Relaxed structures from a DFT study of a free-standing (100) film of 4 cation layers cut from rock salt (Fm-3m) AlN; bare

They can include metastable forms, forms that only their symmetry keeps from distorting, and reference structures, such as a clean host or a free molecule. Many lattices were held, and may come from another functional. Learned potentials proposed many of the starting structures, and made any amorphous part.

A film (4 Al and 4 N atoms), relaxed in r2SCAN+rVV10:
8
Lattice="2.8496 0 0 0 2.8496 0 0 0 20.1" pbc="T T F"
N 0.001 2.846 6.984
Al 1.426 1.422 7.055
N 1.426 1.422 9.047
Al 0.001 2.846 9.034
Al 1.426 1.422 11.066
N 0.002 2.846 11.053
Al 0.002 2.847 13.045
N 1.426 1.422 13.116
